Relaxed surfaces of PdGeSb (Pbca)

Miller indices refer to the conventional cell with roughly a = 6.5 Å, b = 6.5 Å, c = 11.5 Å. A slab's termination, or an adsorbate's site, needn't be the most stable one. Unless it was free, the lattice is the bulk crystal's, which may come from another functional.

A (010) slab with CO added as an adsorbate (1 C, 16 Ge, 1 O, 16 Pd and 16 Sb atoms), relaxed in RPBE with the first 34 atoms held:
50
Lattice="6.5943 0 0 0 11.6319 0 0 0 27.5389" pbc="T T F"
Ge 5.144 0.723 6.466
Ge 1.847 5.093 6.466
Sb 2.677 2.033 7.182
Sb 5.975 3.782 7.182
Sb 6.524 7.925 7.395
Sb 3.227 9.523 7.395
Pd 2.371 7.019 8.076
Pd 5.669 10.429 8.076
Pd 0.244 1.408 8.285
Pd 3.541 4.408 8.285
Ge 4.68 6.552 8.943
Ge 1.383 10.896 8.943
Ge 4.423 0.986 9.183
Ge 1.126 4.83 9.183
Pd 0.236 7.075 10.179
Pd 3.533 10.373 10.179
Sb 1.099 2.052 10.815
Sb 4.396 3.764 10.815
Sb 2.822 7.842 10.86
Sb 6.119 9.606 10.86
Pd 3.589 1.279 11.61
Pd 0.292 4.537 11.61
Ge 5.891 0.893 12.549
Ge 2.593 4.923 12.549
Ge 5.891 6.709 12.49
Ge 2.593 10.739 12.49
Pd 3.589 7.095 13.429
Pd 0.292 10.353 13.429
Sb 2.822 2.026 14.179
Sb 6.119 3.79 14.179
Sb 1.099 7.868 14.223
Sb 4.396 9.58 14.223
Pd 0.236 1.259 14.86
Pd 3.533 4.557 14.86
Ge 1.184 10.714 15.794
Ge 4.498 6.767 15.864
Ge 1.344 5.033 15.982
Ge 4.484 0.948 16.137
Pd 0.287 7.187 16.749
Pd 3.54 10.307 16.689
Pd 5.718 4.59 17.092
Sb 0.444 2.116 17.446
Sb 3.274 3.71 17.65
Sb 5.924 9.518 17.768
Sb 2.746 7.774 17.858
Pd 3.035 1.087 18.368
Ge 1.845 10.473 18.579
Ge 5.279 6.554 18.696
C 3.739 1.183 20.204
O 4.137 1.266 21.283

A (010) slab with CO added as an adsorbate (1 C, 16 Ge, 1 O, 16 Pd and 16 Sb atoms), relaxed in RPBE with the first 34 atoms held:
50
Lattice="6.5943 0 0 0 11.6319 0 0 0 27.5389" pbc="T T F"
Ge 5.144 0.723 6.466
Ge 1.847 5.093 6.466
Sb 2.677 2.033 7.182
Sb 5.975 3.782 7.182
Sb 6.524 7.925 7.395
Sb 3.227 9.523 7.395
Pd 2.371 7.019 8.076
Pd 5.669 10.429 8.076
Pd 0.244 1.408 8.285
Pd 3.541 4.408 8.285
Ge 4.68 6.552 8.943
Ge 1.383 10.896 8.943
Ge 4.423 0.986 9.183
Ge 1.126 4.83 9.183
Pd 0.236 7.075 10.179
Pd 3.533 10.373 10.179
Sb 1.099 2.052 10.815
Sb 4.396 3.764 10.815
Sb 2.822 7.842 10.86
Sb 6.119 9.606 10.86
Pd 3.589 1.279 11.61
Pd 0.292 4.537 11.61
Ge 5.891 0.893 12.549
Ge 2.593 4.923 12.549
Ge 5.891 6.709 12.49
Ge 2.593 10.739 12.49
Pd 3.589 7.095 13.429
Pd 0.292 10.353 13.429
Sb 2.822 2.026 14.179
Sb 6.119 3.79 14.179
Sb 1.099 7.868 14.223
Sb 4.396 9.58 14.223
Pd 0.236 1.259 14.86
Pd 3.533 4.557 14.86
Ge 4.436 6.791 15.853
Ge 1.14 10.656 15.851
Ge 4.659 0.758 16.076
Ge 1.361 5.058 16.075
Pd 0.251 7.215 16.748
Pd 3.548 10.234 16.749
Pd 2.36 1.197 16.997
Pd 5.657 4.621 16.999
Sb 6.511 2.114 17.648
Sb 3.214 3.703 17.647
Sb 2.682 7.859 17.847
Sb 5.979 9.587 17.847
Ge 5.149 6.567 18.588
Ge 1.847 10.882 18.585
O 3.821 9.784 22.518
C 4.692 9.052 22.586

A (010) slab (16 Ge, 16 Pd and 16 Sb atoms), relaxed in RPBE with the first 34 atoms held:
48
Lattice="6.5943 0 0 0 11.6319 0 0 0 27.5389" pbc="T T F"
Ge 5.144 0.723 6.466
Ge 1.847 5.093 6.466
Sb 2.677 2.033 7.182
Sb 5.975 3.782 7.182
Sb 6.524 7.925 7.395
Sb 3.227 9.523 7.395
Pd 2.371 7.019 8.076
Pd 5.669 10.429 8.076
Pd 0.244 1.408 8.285
Pd 3.541 4.408 8.285
Ge 4.68 6.552 8.943
Ge 1.383 10.896 8.943
Ge 4.423 0.986 9.183
Ge 1.126 4.83 9.183
Pd 0.236 7.075 10.179
Pd 3.533 10.373 10.179
Sb 1.099 2.052 10.815
Sb 4.396 3.764 10.815
Sb 2.822 7.842 10.86
Sb 6.119 9.606 10.86
Pd 3.589 1.279 11.61
Pd 0.292 4.537 11.61
Ge 5.891 0.893 12.549
Ge 2.593 4.923 12.549
Ge 5.891 6.709 12.49
Ge 2.593 10.739 12.49
Pd 3.589 7.095 13.429
Pd 0.292 10.353 13.429
Sb 2.822 2.026 14.179
Sb 6.119 3.79 14.179
Sb 1.099 7.868 14.223
Sb 4.396 9.58 14.223
Pd 0.236 1.259 14.86
Pd 3.533 4.557 14.86
Ge 1.142 10.663 15.848
Ge 4.439 6.789 15.852
Ge 4.641 0.758 16.055
Ge 1.35 5.049 16.069
Pd 0.253 7.212 16.747
Pd 3.543 10.23 16.747
Pd 2.358 1.192 17.027
Pd 5.65 4.627 17.01
Sb 6.499 2.11 17.636
Sb 3.205 3.708 17.649
Sb 2.68 7.86 17.844
Sb 5.975 9.584 17.833
Ge 5.148 6.58 18.594
Ge 1.835 10.873 18.586

A (010) slab with CO2H added as an adsorbate (1 C, 16 Ge, 1 H, 2 O, 16 Pd and 16 Sb atoms), relaxed in RPBE with the first 34 atoms held:
52
Lattice="6.5943 0 0 0 11.6319 0 0 0 27.5389" pbc="T T F"
Ge 5.144 0.723 6.466
Ge 1.847 5.093 6.466
Sb 2.677 2.033 7.182
Sb 5.975 3.782 7.182
Sb 6.524 7.925 7.395
Sb 3.227 9.523 7.395
Pd 2.371 7.019 8.076
Pd 5.669 10.429 8.076
Pd 0.244 1.408 8.285
Pd 3.541 4.408 8.285
Ge 4.68 6.552 8.943
Ge 1.383 10.896 8.943
Ge 4.423 0.986 9.183
Ge 1.126 4.83 9.183
Pd 0.236 7.075 10.179
Pd 3.533 10.373 10.179
Sb 1.099 2.052 10.815
Sb 4.396 3.764 10.815
Sb 2.822 7.842 10.86
Sb 6.119 9.606 10.86
Pd 3.589 1.279 11.61
Pd 0.292 4.537 11.61
Ge 5.891 0.893 12.549
Ge 2.593 4.923 12.549
Ge 5.891 6.709 12.49
Ge 2.593 10.739 12.49
Pd 3.589 7.095 13.429
Pd 0.292 10.353 13.429
Sb 2.822 2.026 14.179
Sb 6.119 3.79 14.179
Sb 1.099 7.868 14.223
Sb 4.396 9.58 14.223
Pd 0.236 1.259 14.86
Pd 3.533 4.557 14.86
Ge 4.441 6.801 15.805
Ge 1.167 10.647 15.855
Ge 4.628 0.782 16.058
Ge 1.311 5.024 16.06
Pd 0.265 7.216 16.754
Pd 3.587 10.237 16.769
Pd 2.337 1.168 17.049
Pd 5.613 4.693 17.109
Sb 6.491 2.155 17.617
Sb 3.192 3.692 17.63
Sb 2.777 7.822 17.813
Sb 6.002 9.6 17.878
Ge 5.21 6.706 18.636
Ge 1.894 10.827 18.618
C 5.564 6.511 20.687
O 0.307 6.441 20.947
O 4.694 6.453 21.531
H 0.416 6.341 21.919
